Relaxed surfaces of PtSc7Sb3Te3 (R3)

Miller indices refer to the conventional cell with roughly a = 10.7 Å, c = 9.9 Å. A slab's termination, or an adsorbate's site, needn't be the most stable one. Unless it was free, the lattice is the bulk crystal's, which may come from another functional.

A (12-32) slab (3 Pt, 9 Sb, 21 Sc and 9 Te atoms), relaxed in RPBE with the first 14 atoms held:
42
Lattice="9.3487 0 0 1.8662 13.0855 0 0 0 21.2693" pbc="T T F"
Sc 6.513 8.364 10.406
Sc 8.451 2.541 10.549
Sb 1.834 3.726 10.511
Sc 2.605 0.913 10.639
Sb 5.51 1.876 10.603
Te 7.507 5.521 10.6
Sb 3.709 7.565 10.565
Sc 2.775 10.479 10.56
Te 5.693 11.248 10.603
Sc 8.641 12.284 10.555
Pt 1.899 13.069 10.628
Sc 0.999 6.51 10.654
Te 9.344 9.345 10.695
Sc 4.607 4.701 10.863
Sb 8.391 2.856 7.433
Te 4.678 4.687 7.356
Sb 8.37 12.098 7.424
Te 2.829 0.875 7.484
Te 0.988 6.566 7.481
Sb 2.774 10.272 7.462
Sc 1.811 3.69 7.727
Sc 5.677 1.816 7.79
Sc 7.461 5.705 7.756
Sc 3.972 7.605 7.761
Pt 6.608 8.383 7.833
Sc 9.274 9.353 7.807
Sc 5.633 11.01 7.752
Sc 11.155 13.068 8.059
Sc 11.186 13.054 13.145
Sc 2.036 3.867 13.345
Sc 5.595 1.959 13.408
Pt 4.707 4.679 13.416
Sc 7.425 5.643 13.449
Sc 3.763 7.32 13.385
Sc 5.7 11.167 13.432
Sc 9.256 9.341 13.518
Te 8.458 2.842 13.729
Te 2.83 10.237 13.722
Sb 8.404 12.199 13.715
Te 2.816 0.959 13.825
Sb 10.25 6.546 13.753
Sb 6.5 8.381 13.777

A (12-32) slab (3 Pt, 9 Sb, 21 Sc and 9 Te atoms), relaxed in RPBE with the first 27 atoms held:
42
Lattice="9.3487 0 0 1.8662 13.0855 0 0 0 21.2693" pbc="T T F"
Te 4.675 4.688 6.11
Te 2.827 0.876 6.233
Sb 8.389 2.857 6.183
Te 0.987 6.567 6.231
Sb 2.771 10.273 6.212
Sb 8.368 12.098 6.174
Sc 5.675 1.816 6.54
Sc 1.807 3.69 6.476
Sc 7.46 5.708 6.505
Sc 3.97 7.607 6.51
Sc 5.631 11.014 6.501
Pt 6.607 8.385 6.582
Sc 9.272 9.352 6.557
Sc 11.154 13.07 6.807
Sc 6.513 8.364 9.156
Sc 8.451 2.541 9.299
Sb 1.834 3.726 9.261
Te 7.507 5.521 9.35
Sb 3.709 7.565 9.315
Sc 2.775 10.479 9.31
Sc 8.641 12.284 9.305
Sc 2.605 0.913 9.389
Sb 5.51 1.876 9.353
Sc 0.999 6.51 9.404
Te 9.344 9.345 9.445
Te 5.693 11.248 9.353
Pt 1.899 13.069 9.378
Sc 4.601 4.703 9.427
Sc 11.191 13.049 11.894
Pt 4.727 4.66 12.023
Sc 2.075 3.873 12.088
Sc 3.789 7.272 12.127
Sc 5.61 1.95 12.159
Sc 7.422 5.637 12.194
Sc 5.704 11.163 12.181
Sc 9.267 9.337 12.267
Te 8.467 2.84 12.479
Sb 10.259 6.539 12.5
Sb 6.509 8.379 12.527
Te 2.839 10.226 12.466
Sb 8.41 12.192 12.465
Te 2.823 0.957 12.576

A (12-32) slab (3 Pt, 9 Sb, 21 Sc and 9 Te atoms), relaxed in RPBE with the first 27 atoms held:
42
Lattice="9.3487 0 0 1.8662 13.0855 0 0 0 21.2693" pbc="T T F"
Te 2.816 0.961 6.186
Sb 6.501 8.383 6.243
Te 8.457 2.844 6.292
Sb 10.252 6.547 6.267
Te 2.831 10.239 6.297
Sb 8.405 12.2 6.305
Sc 9.257 9.342 6.501
Sc 5.595 1.961 6.611
Pt 4.709 4.68 6.603
Sc 7.425 5.645 6.57
Sc 3.764 7.324 6.635
Sc 5.7 11.17 6.587
Sc 2.035 3.867 6.673
Sc 11.187 13.056 6.874
Sc 4.607 4.701 9.156
Te 9.344 9.345 9.325
Sc 2.605 0.913 9.38
Sb 5.51 1.876 9.416
Te 7.507 5.521 9.42
Sc 0.999 6.51 9.365
Te 5.693 11.248 9.416
Pt 1.899 13.069 9.391
Sc 8.451 2.541 9.471
Sb 1.834 3.726 9.509
Sb 3.709 7.565 9.454
Sc 2.775 10.479 9.459
Sc 8.641 12.284 9.464
Sc 6.513 8.369 9.414
Pt 6.622 8.377 12.042
Sc 11.164 13.064 11.958
Sc 5.678 1.816 12.228
Sc 9.267 9.355 12.207
Sc 1.811 3.684 12.292
Sc 7.463 5.715 12.255
Sc 4.006 7.614 12.252
Sc 5.657 10.969 12.259
Te 2.834 0.872 12.533
Te 0.987 6.565 12.541
Sb 8.392 2.856 12.581
Sb 2.783 10.266 12.556
Sb 8.375 12.101 12.597
Te 4.679 4.691 12.661

A (12-32) slab with H added as an adsorbate (1 H, 3 Pt, 9 Sb, 21 Sc and 9 Te atoms), relaxed in RPBE with the first 27 atoms held:
43
Lattice="9.3487 0 0 1.8662 13.0855 0 0 0 21.2693" pbc="T T F"
Te 4.675 4.688 6.11
Te 2.827 0.876 6.233
Sb 8.389 2.857 6.183
Te 0.987 6.567 6.231
Sb 2.771 10.273 6.212
Sb 8.368 12.098 6.174
Sc 5.675 1.816 6.54
Sc 1.807 3.69 6.476
Sc 7.46 5.708 6.505
Sc 3.97 7.607 6.51
Sc 5.631 11.014 6.501
Pt 6.607 8.385 6.582
Sc 9.272 9.352 6.557
Sc 11.154 13.07 6.807
Sc 6.513 8.364 9.156
Sc 8.451 2.541 9.299
Sb 1.834 3.726 9.261
Te 7.507 5.521 9.35
Sb 3.709 7.565 9.315
Sc 2.775 10.479 9.31
Sc 8.641 12.284 9.305
Sc 2.605 0.913 9.389
Sb 5.51 1.876 9.353
Sc 0.999 6.51 9.404
Te 9.344 9.345 9.445
Te 5.693 11.248 9.353
Pt 1.899 13.069 9.378
Sc 4.584 4.717 9.473
Sc 1.894 12.984 11.892
Sc 2.178 3.901 12.072
Pt 4.753 4.643 12.129
Sc 3.785 7.18 12.115
Sc 5.702 1.973 12.192
Sc 7.427 5.524 12.235
Sc 5.741 11.118 12.179
Sc 9.268 9.314 12.268
Te 8.623 2.759 12.405
Te 2.888 0.932 12.54
Sb 10.246 6.517 12.492
Sb 6.52 8.317 12.491
Te 2.863 10.191 12.463
Sb 8.439 12.172 12.467
H 5.965 4.019 13.219
